Relaxed structures from a DFT study of Cu substituting for Al at the coincidence interface of RuAl(110) with Ti-terminated TiN(111)

They can include metastable forms and reference structures, such as a clean host or a free molecule. Learned potentials proposed many of the starting structures, and made any amorphous part.

A periodic cell (Al77CuN63Ru78Ti84), relaxed in r2SCAN with the first 68 atoms held:
303
Lattice="-2.9827 8.4365 0 -17.8964 -4.2182 0 0.049 0.2962 22.4024" pbc="T T T"
N -12.57 -0.913 18.349
N -15.535 -0.338 18.343
N -14.607 4.693 18.337
N -14.542 -3.151 18.364
N -17.485 -2.55 18.403
N -9.612 -1.518 18.416
N -18.515 0.248 18.357
N -7.617 0.705 18.439
N -10.617 1.309 18.4
N -13.598 1.882 18.378
N -16.556 2.457 18.387
N -19.497 3.048 18.406
N -8.658 3.514 18.415
N -11.647 4.104 18.364
N -3.623 5.074 18.389
N -6.622 5.694 18.447
N -4.571 7.875 18.431
N -4.587 0.071 18.464
N -2.596 2.283 18.455
N -5.631 2.909 18.454
N -9.627 6.313 18.472
Ti -12.896 -2.577 19.523
Ti -15.791 -1.997 19.533
Ti -11.995 2.434 19.497
Ti -0.883 2.808 19.515
Ti -14.958 3.036 19.514
Ti -12.997 5.222 19.54
Ti -4.922 6.165 19.546
Ti -7.98 -0.923 19.558
Ti -10.929 -0.317 19.562
Ti -13.887 0.222 19.587
Ti -2.849 0.608 19.623
Ti -16.855 0.752 19.596
Ti -5.904 1.201 19.615
Ti -8.972 1.828 19.593
Ti -3.946 3.429 19.582
Ti -17.883 3.623 19.553
Ti -7.011 4.033 19.61
Ti -10.038 4.619 19.611
Ti -1.94 5.539 19.564
Ti -7.95 6.827 19.589
Ti -2.895 8.449 19.572
Ru -15.34 4.634 21.64
Ru -18.453 4.808 21.649
Ru -12.335 0.42 21.672
Ru -9.36 0.365 21.673
Ru -15.378 0.53 21.69
Ru -18.414 0.641 21.697
Ru -0.652 0.641 21.748
Ru -12.19 4.625 21.726
Ru -3.452 4.836 21.716
Ru -6.486 0.363 21.788
Ru -9.165 4.659 21.817
Ru -6.302 4.822 21.774
Al -10.859 -1.746 21.929
Al -13.932 -1.593 21.899
Al -17.003 -1.483 21.92
Ru -3.638 0.549 21.852
Al -13.752 2.548 21.922
Al -10.732 2.527 21.921
Al -16.845 2.63 21.941
Al -7.798 2.546 21.99
Al -4.996 2.647 22.024
Al -2.088 2.718 21.974
Al -19.919 2.755 21.967
Al -10.791 6.669 22.092
Al -4.99 6.977 22.1
Al -7.888 6.814 22.215
Al -16.953 -3.952 1.536
Ru -15.447 -1.88 1.535
Ru -12.425 -1.934 1.528
Al -16.935 0.246 1.507
Al -13.909 0.188 1.493
Al -10.908 0.157 1.511
Ru -15.399 2.309 1.541
Al -16.918 4.435 1.489
Al -13.889 4.381 1.505
Al -2.032 4.484 1.543
Ru -9.43 -1.961 1.603
Ru -18.443 -1.841 1.588
Al -7.959 0.176 1.604
Al -2.045 0.269 1.626
Ru -12.384 2.274 1.556
Ru -9.416 2.28 1.601
Ru -6.464 2.313 1.646
Ru -18.427 2.362 1.559
Ru -3.512 2.356 1.634
Al -10.885 4.367 1.601
Al -4.969 4.453 1.624
Ru -3.509 6.6 1.639
Al -5.018 0.22 1.678
Al -7.906 4.406 1.669
Ru -9.442 6.495 1.736
Ru -6.462 6.567 1.742
Al -13.924 -1.901 3.647
Ru -18.421 0.224 3.645
Ru -15.423 0.211 3.608
Ru -12.419 0.197 3.619
Ru -18.402 4.441 3.637
Ru -15.415 4.42 3.619
Al -16.919 -1.89 3.681
Al -10.937 -1.912 3.684
Ru -9.444 0.194 3.68
Ru -0.509 0.232 3.696
Al -19.893 2.337 3.724
Al -16.92 2.323 3.656
Al -13.917 2.308 3.656
Al -10.926 2.307 3.708
Al -2.011 2.331 3.743
Ru -12.429 4.408 3.668
Ru -9.448 4.415 3.743
Ru -3.488 4.447 3.711
Ru -6.479 0.207 3.75
Ru -3.495 0.224 3.755
Al -7.957 2.316 3.764
Al -4.982 2.328 3.781
Ru -6.459 4.435 3.756
Al -10.957 6.526 3.783
Al -7.962 6.539 3.841
Al -4.965 6.552 3.811
Al -16.921 0.197 5.702
Al -13.928 0.211 5.677
Al -10.934 0.227 5.738
Al -16.898 4.422 5.744
Al -13.93 4.435 5.747
Ru -18.392 -1.921 5.822
Ru -15.407 -1.913 5.765
Ru -12.425 -1.895 5.768
Ru -9.466 -1.884 5.843
Al -7.973 0.227 5.834
Al -1.983 0.202 5.837
Ru -18.396 2.302 5.805
Ru -15.434 2.316 5.752
Ru -12.447 2.339 5.778
Al -19.872 4.415 5.778
Al -10.98 4.446 5.829
Al -1.991 4.411 5.793
Al -4.983 0.217 5.872
Ru -9.46 2.347 5.852
Ru -6.476 2.332 5.896
Ru -3.484 2.31 5.883
Al -7.974 4.445 5.86
Al -4.971 4.427 5.855
Ru -6.466 6.541 5.909
Ru -3.465 6.523 5.87
Ru -9.474 6.554 5.904
Al -13.873 -1.918 7.838
Ru -15.429 0.167 7.772
Ru -12.448 0.256 7.78
Al -13.996 2.32 7.836
Al -16.857 -1.967 7.895
Al -10.948 -1.855 7.924
Ru -18.371 0.148 7.877
Ru -0.455 0.15 7.93
Ru -9.48 0.284 7.918
Al -16.907 2.297 7.891
Al -11.012 2.394 7.909
Ru -18.358 4.389 7.887
Ru -15.384 4.43 7.87
Ru -6.487 0.247 7.99
Ru -3.457 0.193 7.982
Al -19.849 2.264 7.971
Al -4.973 2.314 8.026
Al -1.947 2.264 7.981
Al -8 2.374 8.01
Ru -6.493 4.444 7.973
Ru -3.46 4.386 7.954
Ru -12.526 4.462 7.966
Ru -9.517 4.481 7.963
Al -4.951 6.503 8.007
Al -10.997 6.586 8.009
Al -7.982 6.563 8.022
Al -13.956 0.233 9.696
Al -16.84 0.058 9.823
Al -11.063 0.41 9.828
Al -19.739 4.324 9.943
Al -1.912 4.292 9.947
Al -16.785 4.404 9.892
Al -1.851 0.092 9.997
Al -4.925 0.206 10.018
Al -7.999 0.363 9.991
Al -4.993 4.419 9.972
Al -11.131 4.532 10.011
Al -8.09 4.505 9.993
Ru -15.202 -1.954 10.063
Ru -12.364 -1.718 10.124
Ru -15.523 2.221 10.143
Ru -12.703 2.41 10.079
Cu -14.091 4.526 10.13
Ru -18.2 -2.037 10.169
Ru -18.376 2.209 10.195
Ru -9.652 2.434 10.186
Ru -3.42 6.404 10.217
Ru -6.461 6.518 10.224
Ru -9.508 6.63 10.242
Ru -9.515 -1.729 10.259
Ru -3.385 2.242 10.266
Ru -6.503 2.418 10.276
Ti -12.949 -2.576 12.293
Ti -16.006 -1.989 12.29
Ti -10.868 -0.469 12.348
Ti -13.882 0.226 12.32
Ti -11.796 2.433 12.276
Ti -1.042 2.827 12.344
Ti -14.823 3.021 12.292
Ti -17.889 3.63 12.325
Ti -12.863 5.223 12.31
Ti -1.998 5.737 12.347
Ti -4.982 6.304 12.319
Ti -7.95 6.833 12.327
Ti -7.929 -1.068 12.35
Ti -3.063 0.616 12.381
Ti -16.907 0.896 12.367
Ti -5.957 1.195 12.393
Ti -8.839 1.833 12.373
Ti -3.952 3.432 12.361
Ti -6.88 4.019 12.4
Ti -9.842 4.619 12.417
Ti -3.058 8.467 12.399
N -14.266 -1.451 13.447
N -12.209 0.74 13.434
N -11.235 -2.091 13.47
N -17.264 -0.816 13.482
N -9.242 0.135 13.497
N -1.369 1.17 13.512
N -15.211 1.359 13.465
N -18.212 1.983 13.522
N -10.19 2.95 13.545
N -13.178 3.54 13.487
N -2.338 4.01 13.507
N -16.205 4.149 13.451
N -5.28 4.598 13.526
N -19.24 4.774 13.458
N -8.238 5.173 13.536
N -11.219 5.745 13.513
N -6.284 -0.47 13.565
N -4.311 1.77 13.55
N -7.229 2.362 13.576
N -3.322 6.808 13.557
N -6.302 7.393 13.572
Ti -14.586 -3.134 14.642
Ti -17.562 -2.52 14.686
Ti -9.574 -1.547 14.701
Ti -12.571 -0.934 14.67
Ti -15.569 -0.321 14.667
Ti -18.566 0.303 14.7
Ti -7.614 0.676 14.742
Ti -10.572 1.275 14.684
Ti -13.54 1.866 14.65
Ti -2.643 2.298 14.721
Ti -16.531 2.493 14.675
Ti -19.522 3.116 14.704
Ti -11.566 4.09 14.717
Ti -14.567 4.698 14.668
Ti -3.638 5.134 14.716
Ti -6.615 5.71 14.724
Ti -9.576 6.295 14.731
Ti -4.631 7.932 14.748
Ti -4.641 0.085 14.77
Ti -5.606 2.893 14.758
Ti -8.571 3.498 14.764
N -12.905 -2.606 15.906
N -15.882 -2.003 15.921
N -10.921 -0.391 15.932
N -13.9 0.206 15.907
N -16.879 0.808 15.925
N -11.911 2.413 15.93
N -14.893 3.012 15.912
N -17.872 3.625 15.93
N -12.908 5.233 15.934
N -7.934 -0.991 15.979
N -2.971 0.624 15.993
N -5.948 1.225 16.007
N -8.929 1.82 15.976
N -0.976 2.823 15.954
N -3.963 3.431 15.982
N -6.943 4.042 15.999
N -9.926 4.64 15.979
N -1.969 5.638 15.956
N -4.956 6.249 15.987
N -7.935 6.849 16.005
N -2.963 8.452 15.959
Ti -14.212 -1.466 17.144
Ti -13.265 3.557 17.146
Ti -11.24 -2.058 17.169
Ti -17.205 -0.875 17.166
Ti -6.282 -0.45 17.24
Ti -9.281 0.164 17.213
Ti -12.26 0.759 17.18
Ti -1.291 1.14 17.228
Ti -15.221 1.345 17.188
Ti -18.197 1.922 17.197
Ti -7.27 2.356 17.241
Ti -10.273 2.962 17.188
Ti -2.312 3.941 17.207
Ti -16.23 4.163 17.153
Ti -5.304 4.565 17.236
Ti -19.193 4.759 17.192
Ti -11.268 5.78 17.223
Ti -3.269 6.755 17.213
Ti -6.265 7.377 17.246
Ti -4.267 1.754 17.271
Ti -8.296 5.193 17.259

A periodic cell (Al77CuN63Ru78Ti84), relaxed in r2SCAN with the first 68 atoms held:
303
Lattice="-2.9827 8.4365 0 -17.8964 -4.2182 0 0.049 0.2962 22.4024" pbc="T T T"
N -12.57 -0.913 18.349
N -15.535 -0.338 18.343
N -14.607 4.693 18.337
N -14.542 -3.151 18.364
N -17.485 -2.55 18.403
N -9.612 -1.518 18.416
N -18.515 0.248 18.357
N -7.617 0.705 18.439
N -10.617 1.309 18.4
N -13.598 1.882 18.378
N -16.556 2.457 18.387
N -19.497 3.048 18.406
N -8.658 3.514 18.415
N -11.647 4.104 18.364
N -3.623 5.074 18.389
N -6.622 5.694 18.447
N -4.571 7.875 18.431
N -4.587 0.071 18.464
N -2.596 2.283 18.455
N -5.631 2.909 18.454
N -9.627 6.313 18.472
Ti -12.896 -2.577 19.523
Ti -15.791 -1.997 19.533
Ti -11.995 2.434 19.497
Ti -0.883 2.808 19.515
Ti -14.958 3.036 19.514
Ti -12.997 5.222 19.54
Ti -4.922 6.165 19.546
Ti -7.98 -0.923 19.558
Ti -10.929 -0.317 19.562
Ti -13.887 0.222 19.587
Ti -2.849 0.608 19.623
Ti -16.855 0.752 19.596
Ti -5.904 1.201 19.615
Ti -8.972 1.828 19.593
Ti -3.946 3.429 19.582
Ti -17.883 3.623 19.553
Ti -7.011 4.033 19.61
Ti -10.038 4.619 19.611
Ti -1.94 5.539 19.564
Ti -7.95 6.827 19.589
Ti -2.895 8.449 19.572
Ru -15.34 4.634 21.64
Ru -18.453 4.808 21.649
Ru -12.335 0.42 21.672
Ru -9.36 0.365 21.673
Ru -15.378 0.53 21.69
Ru -18.414 0.641 21.697
Ru -0.652 0.641 21.748
Ru -12.19 4.625 21.726
Ru -3.452 4.836 21.716
Ru -6.486 0.363 21.788
Ru -9.165 4.659 21.817
Ru -6.302 4.822 21.774
Al -10.859 -1.746 21.929
Al -13.932 -1.593 21.899
Al -17.003 -1.483 21.92
Ru -3.638 0.549 21.852
Al -13.752 2.548 21.922
Al -10.732 2.527 21.921
Al -16.845 2.63 21.941
Al -7.798 2.546 21.99
Al -4.996 2.647 22.024
Al -2.088 2.718 21.974
Al -19.919 2.755 21.967
Al -10.791 6.669 22.092
Al -4.99 6.977 22.1
Al -7.888 6.814 22.215
Al -16.953 -3.955 1.536
Ru -15.446 -1.883 1.535
Ru -12.422 -1.937 1.526
Al -16.933 0.243 1.509
Al -13.907 0.185 1.493
Al -10.906 0.154 1.509
Ru -15.396 2.306 1.542
Al -16.915 4.432 1.489
Al -13.887 4.379 1.505
Al -2.028 4.481 1.546
Ru -9.426 -1.964 1.601
Ru -18.441 -1.844 1.589
Al -7.954 0.173 1.602
Al -2.039 0.266 1.63
Ru -12.383 2.27 1.556
Ru -9.413 2.277 1.6
Ru -6.461 2.31 1.646
Ru -18.424 2.359 1.561
Ru -3.507 2.352 1.634
Al -10.884 4.364 1.601
Al -4.964 4.45 1.624
Ru -3.506 6.597 1.64
Al -5.012 0.217 1.679
Al -7.9 4.404 1.665
Ru -9.439 6.492 1.736
Ru -6.457 6.564 1.742
Al -13.92 -1.909 3.643
Ru -15.419 0.203 3.611
Ru -12.415 0.188 3.616
Ru -18.401 4.432 3.636
Ru -15.409 4.412 3.619
Al -16.916 -1.895 3.682
Al -10.93 -1.919 3.68
Ru -18.414 0.22 3.651
Ru -9.438 0.191 3.675
Ru -6.472 0.2 3.748
Ru -0.499 0.226 3.704
Al -19.888 2.33 3.727
Al -16.913 2.316 3.661
Al -13.913 2.3 3.659
Al -10.923 2.302 3.706
Al -2.002 2.326 3.744
Ru -12.428 4.4 3.669
Ru -9.439 4.41 3.735
Ru -3.481 4.44 3.713
Ru -3.487 0.219 3.757
Al -7.949 2.311 3.763
Al -4.975 2.321 3.781
Ru -6.45 4.43 3.754
Al -10.953 6.519 3.781
Al -7.952 6.534 3.839
Al -4.956 6.547 3.814
Al -16.912 0.186 5.709
Al -13.924 0.201 5.677
Al -10.927 0.217 5.729
Al -16.903 4.412 5.73
Ru -18.383 -1.932 5.827
Ru -15.4 -1.926 5.761
Ru -12.419 -1.902 5.758
Ru -9.458 -1.888 5.839
Al -7.961 0.221 5.829
Al -1.972 0.192 5.843
Ru -18.388 2.295 5.81
Ru -15.425 2.309 5.762
Ru -12.442 2.328 5.782
Ru -9.453 2.338 5.847
Al -19.851 4.405 5.799
Al -13.935 4.427 5.76
Al -10.96 4.438 5.81
Al -1.98 4.403 5.797
Al -4.972 0.209 5.871
Ru -6.466 2.325 5.895
Ru -3.473 2.301 5.883
Al -7.964 4.435 5.855
Al -4.96 4.419 5.856
Ru -9.462 6.548 5.899
Ru -6.455 6.533 5.909
Ru -3.452 6.516 5.876
Al -13.867 -1.903 7.83
Ru -15.414 0.162 7.776
Ru -12.435 0.255 7.774
Al -16.839 -1.984 7.89
Al -10.95 -1.877 7.909
Ru -18.361 0.126 7.884
Ru -0.435 0.137 7.937
Ru -9.471 0.266 7.907
Al -16.905 2.272 7.905
Al -13.989 2.339 7.85
Al -10.996 2.381 7.914
Ru -18.31 4.384 7.933
Ru -15.452 4.428 7.867
Ru -12.479 4.462 7.916
Ru -6.473 0.242 7.987
Ru -3.445 0.182 7.985
Al -1.939 2.248 7.984
Al -19.824 2.259 7.981
Al -4.958 2.307 8.026
Al -7.994 2.362 8.007
Ru -6.481 4.434 7.971
Ru -3.446 4.38 7.955
Ru -9.5 4.472 7.957
Al -4.94 6.494 8.008
Al -10.975 6.585 8.002
Al -7.972 6.555 8.021
Al -13.93 0.205 9.697
Al -16.817 0.012 9.829
Al -11.04 0.371 9.82
Al -14.077 4.477 9.92
Al -1.841 0.075 10
Al -4.918 0.196 10.018
Al -7.994 0.351 9.982
Al -19.707 4.295 9.965
Al -1.904 4.276 9.952
Al -4.985 4.409 9.972
Al -11.109 4.51 9.993
Al -8.082 4.491 9.99
Ru -15.178 -1.989 10.052
Ru -12.365 -1.768 10.126
Ru -15.519 2.159 10.136
Ru -12.671 2.382 10.091
Cu -16.763 4.36 10.1
Ru -18.193 -2.063 10.171
Ru -9.489 -1.762 10.236
Ru -18.337 2.167 10.216
Ru -9.645 2.415 10.185
Ru -3.406 6.391 10.218
Ru -6.453 6.507 10.224
Ru -9.499 6.618 10.242
Ru -3.375 2.23 10.269
Ru -6.493 2.407 10.272
Ti -12.969 -2.581 12.287
Ti -16.007 -1.984 12.27
Ti -7.929 -1.065 12.35
Ti -13.897 0.239 12.322
Ti -11.803 2.44 12.3
Ti -1.044 2.826 12.342
Ti -14.841 3.028 12.297
Ti -17.907 3.649 12.323
Ti -12.875 5.228 12.31
Ti -1.997 5.742 12.346
Ti -4.981 6.304 12.319
Ti -7.951 6.832 12.328
Ti -10.886 -0.457 12.354
Ti -3.062 0.615 12.379
Ti -16.921 0.9 12.362
Ti -5.956 1.195 12.392
Ti -8.841 1.832 12.373
Ti -3.951 3.431 12.363
Ti -6.878 4.018 12.4
Ti -9.845 4.623 12.414
Ti -3.06 8.47 12.402
N -14.273 -1.443 13.447
N -12.218 0.745 13.438
N -16.267 -3.655 13.461
N -11.244 -2.084 13.471
N -17.268 -0.814 13.48
N -9.246 0.135 13.493
N -1.37 1.172 13.512
N -15.222 1.369 13.465
N -18.217 1.991 13.524
N -10.192 2.952 13.546
N -13.186 3.543 13.491
N -2.338 4.011 13.505
N -16.218 4.152 13.457
N -5.281 4.598 13.526
N -8.24 5.172 13.534
N -11.224 5.746 13.51
N -6.286 -0.47 13.563
N -4.311 1.769 13.55
N -7.231 2.362 13.575
N -3.325 6.811 13.558
N -6.303 7.392 13.572
Ti -14.594 -3.128 14.637
Ti -17.561 -2.515 14.682
Ti -9.576 -1.546 14.698
Ti -12.578 -0.928 14.671
Ti -15.578 -0.317 14.663
Ti -18.569 0.306 14.701
Ti -7.616 0.676 14.741
Ti -10.573 1.275 14.686
Ti -13.546 1.866 14.652
Ti -2.644 2.298 14.722
Ti -16.54 2.496 14.675
Ti -19.529 3.118 14.709
Ti -11.57 4.094 14.72
Ti -14.572 4.702 14.666
Ti -3.639 5.134 14.714
Ti -6.616 5.709 14.725
Ti -9.578 6.296 14.73
Ti -4.634 7.933 14.749
Ti -4.643 0.085 14.769
Ti -5.607 2.893 14.759
Ti -8.574 3.498 14.764
N -12.909 -2.604 15.905
N -15.885 -2 15.921
N -10.924 -0.391 15.932
N -13.905 0.209 15.907
N -16.882 0.81 15.926
N -11.914 2.415 15.931
N -14.897 3.016 15.913
N -17.876 3.629 15.93
N -12.912 5.235 15.933
N -7.936 -0.99 15.978
N -2.972 0.624 15.993
N -5.95 1.224 16.006
N -8.93 1.82 15.976
N -0.978 2.825 15.954
N -3.964 3.431 15.982
N -6.944 4.042 15.998
N -9.928 4.641 15.978
N -1.971 5.639 15.957
N -4.957 6.249 15.987
N -7.936 6.849 16.004
N -2.966 8.454 15.96
Ti -14.214 -1.464 17.143
Ti -13.267 3.558 17.147
Ti -11.241 -2.057 17.169
Ti -17.206 -0.874 17.167
Ti -6.283 -0.45 17.24
Ti -9.282 0.164 17.213
Ti -12.261 0.76 17.182
Ti -1.291 1.14 17.228
Ti -15.222 1.346 17.188
Ti -18.198 1.922 17.198
Ti -7.271 2.356 17.241
Ti -10.273 2.962 17.189
Ti -2.313 3.942 17.207
Ti -16.232 4.164 17.154
Ti -5.304 4.565 17.237
Ti -19.195 4.76 17.193
Ti -11.269 5.78 17.223
Ti -3.27 6.755 17.213
Ti -6.266 7.378 17.246
Ti -4.267 1.754 17.271
Ti -8.297 5.193 17.258

A periodic cell (Al77CuN63Ru78Ti84), relaxed in r2SCAN with the first 68 atoms held:
303
Lattice="-2.9827 8.4365 0 -17.8964 -4.2182 0 0.049 0.2962 22.4024" pbc="T T T"
N -12.57 -0.913 18.349
N -15.535 -0.338 18.343
N -14.607 4.693 18.337
N -14.542 -3.151 18.364
N -17.485 -2.55 18.403
N -9.612 -1.518 18.416
N -18.515 0.248 18.357
N -7.617 0.705 18.439
N -10.617 1.309 18.4
N -13.598 1.882 18.378
N -16.556 2.457 18.387
N -19.497 3.048 18.406
N -8.658 3.514 18.415
N -11.647 4.104 18.364
N -3.623 5.074 18.389
N -6.622 5.694 18.447
N -4.571 7.875 18.431
N -4.587 0.071 18.464
N -2.596 2.283 18.455
N -5.631 2.909 18.454
N -9.627 6.313 18.472
Ti -12.896 -2.577 19.523
Ti -15.791 -1.997 19.533
Ti -11.995 2.434 19.497
Ti -0.883 2.808 19.515
Ti -14.958 3.036 19.514
Ti -12.997 5.222 19.54
Ti -4.922 6.165 19.546
Ti -7.98 -0.923 19.558
Ti -10.929 -0.317 19.562
Ti -13.887 0.222 19.587
Ti -2.849 0.608 19.623
Ti -16.855 0.752 19.596
Ti -5.904 1.201 19.615
Ti -8.972 1.828 19.593
Ti -3.946 3.429 19.582
Ti -17.883 3.623 19.553
Ti -7.011 4.033 19.61
Ti -10.038 4.619 19.611
Ti -1.94 5.539 19.564
Ti -7.95 6.827 19.589
Ti -2.895 8.449 19.572
Ru -15.34 4.634 21.64
Ru -18.453 4.808 21.649
Ru -12.335 0.42 21.672
Ru -9.36 0.365 21.673
Ru -15.378 0.53 21.69
Ru -18.414 0.641 21.697
Ru -0.652 0.641 21.748
Ru -12.19 4.625 21.726
Ru -3.452 4.836 21.716
Ru -6.486 0.363 21.788
Ru -9.165 4.659 21.817
Ru -6.302 4.822 21.774
Al -10.859 -1.746 21.929
Al -13.932 -1.593 21.899
Al -17.003 -1.483 21.92
Ru -3.638 0.549 21.852
Al -13.752 2.548 21.922
Al -10.732 2.527 21.921
Al -16.845 2.63 21.941
Al -7.798 2.546 21.99
Al -4.996 2.647 22.024
Al -2.088 2.718 21.974
Al -19.919 2.755 21.967
Al -10.791 6.669 22.092
Al -4.99 6.977 22.1
Al -7.888 6.814 22.215
Al -16.954 -3.95 1.535
Ru -15.447 -1.878 1.533
Ru -12.423 -1.933 1.526
Al -16.936 0.248 1.508
Al -13.909 0.189 1.492
Al -10.907 0.158 1.509
Ru -15.399 2.311 1.543
Al -16.916 4.437 1.489
Al -13.89 4.382 1.507
Al -2.031 4.485 1.546
Ru -9.429 -1.96 1.603
Ru -18.444 -1.84 1.588
Al -7.955 0.176 1.602
Al -2.044 0.27 1.627
Ru -12.385 2.274 1.556
Ru -9.414 2.28 1.6
Ru -6.462 2.313 1.646
Ru -18.425 2.364 1.563
Ru -3.51 2.356 1.634
Al -10.885 4.367 1.6
Al -4.965 4.455 1.624
Ru -3.507 6.602 1.64
Al -5.012 0.22 1.681
Al -7.9 4.407 1.665
Ru -9.439 6.496 1.736
Ru -6.459 6.568 1.741
Al -13.921 -1.901 3.643
Ru -15.422 0.209 3.608
Ru -12.418 0.199 3.614
Ru -18.401 4.44 3.635
Ru -15.416 4.42 3.624
Al -16.92 -1.888 3.679
Al -10.938 -1.912 3.684
Ru -18.419 0.227 3.651
Ru -9.441 0.196 3.674
Ru -6.474 0.206 3.748
Ru -0.509 0.234 3.699
Al -19.893 2.338 3.727
Al -16.917 2.323 3.664
Al -13.919 2.309 3.659
Al -10.924 2.309 3.707
Al -2.009 2.335 3.744
Ru -12.43 4.408 3.667
Ru -9.439 4.417 3.735
Ru -3.486 4.451 3.715
Ru -3.487 0.226 3.762
Al -7.951 2.316 3.763
Al -4.977 2.328 3.781
Ru -6.453 4.435 3.756
Al -10.954 6.526 3.781
Al -7.952 6.541 3.84
Al -4.962 6.554 3.814
Al -16.921 0.2 5.707
Al -13.93 0.213 5.674
Al -10.93 0.227 5.731
Al -16.914 4.424 5.747
Ru -18.391 -1.919 5.823
Ru -15.406 -1.911 5.756
Ru -12.428 -1.89 5.768
Ru -9.46 -1.879 5.838
Al -7.963 0.229 5.83
Ru -18.4 2.308 5.812
Ru -15.431 2.32 5.765
Ru -12.445 2.338 5.779
Ru -9.455 2.345 5.847
Al -19.875 4.421 5.776
Al -13.934 4.439 5.754
Al -10.961 4.445 5.807
Al -1.991 4.413 5.797
Al -4.976 0.217 5.871
Al -1.965 0.204 5.859
Ru -6.469 2.333 5.895
Ru -3.479 2.31 5.886
Al -7.966 4.444 5.856
Al -4.961 4.43 5.857
Ru -6.457 6.543 5.914
Ru -3.462 6.533 5.877
Ru -9.464 6.555 5.899
Al -13.895 -1.904 7.834
Ru -15.422 0.198 7.772
Ru -12.445 0.258 7.775
Al -16.846 -1.934 7.883
Al -10.947 -1.859 7.911
Ru -18.373 0.153 7.879
Ru -9.472 0.278 7.908
Al -16.926 2.31 7.894
Al -13.982 2.354 7.851
Al -11.001 2.386 7.912
Ru -18.409 4.402 7.901
Ru -15.432 4.443 7.871
Ru -12.473 4.475 7.915
Ru -6.475 0.249 7.988
Ru -3.448 0.191 7.983
Ru -0.405 0.163 7.98
Al -19.851 2.266 7.99
Al -4.967 2.314 8.027
Al -1.945 2.26 7.976
Al -7.992 2.372 8.008
Ru -6.482 4.447 7.972
Ru -3.456 4.386 7.962
Ru -9.5 4.479 7.957
Al -4.932 6.514 8.013
Al -10.977 6.595 8.004
Al -7.976 6.564 8.022
Al -13.948 0.238 9.696
Al -16.837 0.06 9.823
Al -11.046 0.377 9.818
Al -16.867 4.393 9.891
Al -14.044 4.501 9.925
Al -1.846 0.083 10.005
Al -4.918 0.201 10.018
Al -7.995 0.357 9.984
Al -1.906 4.272 9.953
Al -4.991 4.415 9.976
Al -11.104 4.52 9.993
Al -8.083 4.498 9.992
Ru -15.224 -1.944 10.056
Ru -12.376 -1.751 10.121
Ru -15.533 2.23 10.136
Ru -12.669 2.389 10.096
Cu -19.708 4.318 10.137
Ru -18.194 -2.044 10.15
Ru -9.495 -1.753 10.24
Ru -18.372 2.175 10.195
Ru -9.645 2.421 10.185
Ru -3.396 6.396 10.236
Ru -6.455 6.514 10.223
Ru -9.5 6.627 10.243
Ru -3.383 2.235 10.265
Ru -6.495 2.412 10.274
Ti -12.954 -2.586 12.293
Ti -16.011 -1.992 12.283
Ti -13.892 0.225 12.319
Ti -11.799 2.436 12.304
Ti -1.039 2.817 12.32
Ti -14.83 3.023 12.304
Ti -17.911 3.627 12.327
Ti -12.866 5.226 12.32
Ti -2.001 5.729 12.346
Ti -4.978 6.301 12.315
Ti -7.949 6.831 12.328
Ti -7.925 -1.066 12.352
Ti -10.875 -0.458 12.354
Ti -3.059 0.611 12.384
Ti -16.92 0.896 12.363
Ti -5.956 1.194 12.391
Ti -8.839 1.832 12.374
Ti -3.952 3.428 12.361
Ti -6.877 4.018 12.402
Ti -9.842 4.62 12.416
Ti -3.05 8.463 12.37
N -14.271 -1.455 13.446
N -12.213 0.741 13.438
N -11.239 -2.087 13.472
N -17.267 -0.819 13.476
N -9.243 0.135 13.497
N -1.366 1.167 13.505
N -15.217 1.361 13.465
N -4.31 1.767 13.549
N -18.217 1.98 13.524
N -10.19 2.951 13.548
N -13.18 3.539 13.496
N -2.337 4.003 13.504
N -16.216 4.145 13.453
N -5.279 4.596 13.526
N -19.246 4.773 13.464
N -8.238 5.172 13.536
N -11.22 5.745 13.513
N -6.283 -0.471 13.565
N -7.229 2.361 13.576
N -3.321 6.811 13.555
N -6.301 7.39 13.571
Ti -14.584 -3.134 14.643
Ti -17.567 -2.521 14.68
Ti -9.575 -1.546 14.699
Ti -12.576 -0.932 14.669
Ti -15.574 -0.321 14.665
Ti -18.568 0.299 14.696
Ti -7.613 0.675 14.742
Ti -10.569 1.274 14.689
Ti -13.543 1.861 14.653
Ti -2.641 2.297 14.717
Ti -16.535 2.491 14.675
Ti -19.528 3.113 14.704
Ti -11.566 4.092 14.723
Ti -14.569 4.699 14.671
Ti -3.64 5.13 14.716
Ti -6.613 5.709 14.724
Ti -9.577 6.295 14.731
Ti -4.63 7.929 14.744
Ti -4.64 0.084 14.771
Ti -5.605 2.891 14.759
Ti -8.571 3.497 14.765
N -12.907 -2.606 15.906
N -15.885 -2.005 15.919
N -10.922 -0.392 15.933
N -13.903 0.206 15.907
N -16.881 0.806 15.925
N -11.913 2.413 15.932
N -14.896 3.013 15.913
N -17.875 3.625 15.93
N -12.91 5.234 15.934
N -7.934 -0.991 15.979
N -2.969 0.623 15.991
N -5.948 1.224 16.007
N -8.928 1.819 15.977
N -0.976 2.822 15.952
N -3.962 3.429 15.982
N -6.942 4.041 15.999
N -9.926 4.641 15.98
N -1.97 5.636 15.955
N -4.955 6.249 15.986
N -7.935 6.848 16.005
N -2.964 8.452 15.958
Ti -14.213 -1.466 17.143
Ti -13.266 3.557 17.148
Ti -11.242 -2.058 17.169
Ti -17.205 -0.876 17.166
Ti -6.282 -0.45 17.24
Ti -9.281 0.164 17.214
Ti -12.261 0.759 17.181
Ti -1.291 1.139 17.226
Ti -15.222 1.345 17.188
Ti -18.197 1.921 17.196
Ti -7.27 2.356 17.24
Ti -10.273 2.962 17.189
Ti -2.312 3.941 17.206
Ti -16.231 4.162 17.155
Ti -5.303 4.565 17.237
Ti -19.194 4.759 17.192
Ti -11.268 5.78 17.223
Ti -3.27 6.754 17.212
Ti -6.265 7.377 17.246
Ti -4.267 1.754 17.271
Ti -8.296 5.193 17.258
